Relaxed structures from a DFT study of a vacancy of C next to a vacancy of C in SiC (P63mc); 4H polytype, on the C site with 4 Si at 1.89 Å

They can include metastable forms, forms that only their symmetry keeps from distorting, and reference structures, such as a clean host or a free molecule. Many lattices were held, and may come from another functional. Learned potentials proposed many of the starting structures, and made any amorphous part.

A supercell with the defect (78 C and 80 Si atoms, charge -2), relaxed in r2SCAN:
158
Lattice="-6.1558 10.6622 0 7.6948 -2.6655 -10.0772 -12.3116 -5.3311 0" pbc="T T T"
Si -3.1 -5.353 -10.067
Si 0.006 -5.343 -10.066
Si -1.54 -2.682 -10.074
Si 1.558 -2.68 -10.071
Si 4.645 -2.656 -10.074
Si -6.161 0.004 -10.073
Si -3.077 -0.004 -10.072
Si -7.737 2.657 -10.063
Si -4.623 2.664 -10.067
Si -1.532 2.663 -10.062
Si -3.019 5.321 -10.049
Si 0.175 5.335 -10.033
C -3.118 -5.369 -8.177
C -6.186 -5.254 -8.196
C -4.625 -2.661 -8.187
C -1.537 -2.693 -8.187
C 1.593 -2.689 -8.185
C -7.716 -2.646 -8.193
C 4.73 -2.623 -8.218
C -9.284 -0.032 -8.202
C -6.181 -0.001 -8.183
C -3.092 -0.018 -8.186
C -0.002 -0.033 -8.193
C 3.066 0.019 -8.194
C -7.772 2.647 -8.174
C -1.565 2.614 -8.183
C -4.635 2.661 -8.18
C 1.485 2.671 -8.219
C -6.149 5.312 -8.18
C -2.985 5.314 -8.171
Si -11.671 2.285 -7.826
Si 1.26 4.522 -7.716
Si -3.095 -3.576 -7.555
Si 0.028 -3.57 -7.562
Si -6.181 -3.52 -7.558
Si -7.756 -0.88 -7.565
Si -4.636 -0.89 -7.558
Si -1.547 -0.908 -7.565
Si 1.552 -0.902 -7.569
Si 4.628 -0.867 -7.574
Si -6.2 1.777 -7.554
Si -3.095 1.761 -7.556
Si -0.018 1.757 -7.576
Si 3.045 1.813 -7.57
Si -4.575 4.444 -7.552
Si -2.946 7.102 -7.57
Si -4.716 -6.213 -7.496
Si -9.348 1.699 -7.482
Si -7.722 4.42 -7.549
Si -1.411 4.378 -7.47
C -7.69 -6.196 -5.67
C -9.247 -3.537 -5.671
C -6.162 -3.536 -5.654
C -3.076 -3.548 -5.662
C -10.807 -0.86 -5.721
C -7.712 -0.884 -5.663
C -4.626 -0.888 -5.663
C -1.54 -0.891 -5.675
C 1.545 -0.887 -5.677
C -12.252 1.814 -5.708
C -6.157 1.779 -5.658
C -3.082 1.769 -5.661
C -0.01 1.781 -5.684
C -7.7 4.442 -5.651
C -4.613 4.445 -5.66
C -6.142 7.107 -5.671
C -3.038 7.109 -5.678
C -9.21 1.769 -5.595
C -1.562 4.434 -5.598
C -10.772 4.488 -5.6
Si -1.531 -2.666 -5.051
Si -12.308 0.048 -5.085
Si 0.002 0.008 -5.065
Si -13.794 2.67 -5.085
Si 1.519 2.7 -5.078
Si -4.583 7.991 -5.067
Si -6.16 -5.311 -5.018
Si -7.707 -2.655 -5.037
Si -4.615 -2.661 -5.029
Si -9.261 -0.005 -5.044
Si -6.169 -0.001 -5.041
Si -3.081 -0.008 -5.043
Si 3.078 0.012 -5.049
Si -10.765 2.677 -5.021
Si -7.691 2.66 -5.021
Si -4.613 2.665 -5.042
Si -1.545 2.671 -5.034
Si -9.233 5.344 -5.019
Si -6.153 5.329 -5.042
Si -3.073 5.336 -5.03
C -9.241 -5.324 -3.153
C -10.78 -2.658 -3.168
C -12.308 0.017 -3.161
C -3.078 -0.014 -3.158
C -0.005 0.008 -3.189
C -13.836 2.675 -3.167
C -4.612 2.662 -3.154
C -1.537 2.672 -3.159
C -6.151 5.329 -3.152
C -7.681 7.992 -3.17
C -4.594 7.991 -3.188
C -7.696 -2.665 -3.14
C -4.602 -2.665 -3.133
C -9.242 -0.012 -3.142
C -6.157 -0.007 -3.149
C -10.761 2.676 -3.123
C -7.687 2.664 -3.133
C -12.318 5.341 -3.128
C -9.225 5.337 -3.133
C -3.079 5.342 -3.143
Si -6.129 8.889 -2.574
Si -10.792 -4.441 -2.523
Si -7.706 -4.443 -2.504
Si -12.311 -1.763 -2.534
Si -9.243 -1.783 -2.512
Si -6.147 -1.784 -2.505
Si -3.043 -1.787 -2.495
Si -13.843 0.899 -2.528
Si -10.774 0.891 -2.515
Si -7.698 0.878 -2.517
Si -4.612 0.881 -2.52
Si -1.545 0.899 -2.549
Si -6.149 3.55 -2.516
Si -15.379 3.554 -2.533
Si -12.307 3.556 -2.512
Si -9.225 3.556 -2.504
Si -3.074 3.56 -2.524
Si -10.768 6.219 -2.503
Si -7.687 6.223 -2.513
Si -4.613 6.227 -2.522
C -1.573 0.923 -0.697
C -6.095 8.898 -0.739
C -10.812 -4.453 -0.615
C -12.312 -1.771 -0.632
C -9.239 -1.796 -0.612
C -6.128 -1.796 -0.607
C -13.851 0.894 -0.626
C -10.769 0.884 -0.617
C -7.69 0.868 -0.619
C -4.612 0.878 -0.631
C -9.226 3.548 -0.612
C -6.151 3.54 -0.63
C -15.381 3.553 -0.633
C -12.309 3.553 -0.614
C -3.083 3.565 -0.631
C -13.869 6.21 -0.608
C -10.768 6.213 -0.611
C -7.688 6.209 -0.627
C -4.623 6.225 -0.63
C -9.159 8.869 -0.575
Si -12.315 0.001 0
Si -0.104 -0.033 -0.013
Si -7.69 2.65 0
Si -16.93 2.68 -0.002
Si -4.614 2.66 -0.003
Si -1.544 2.677 -0.009
Si -6.161 5.322 -0.01
Si -3.088 5.342 -0.003
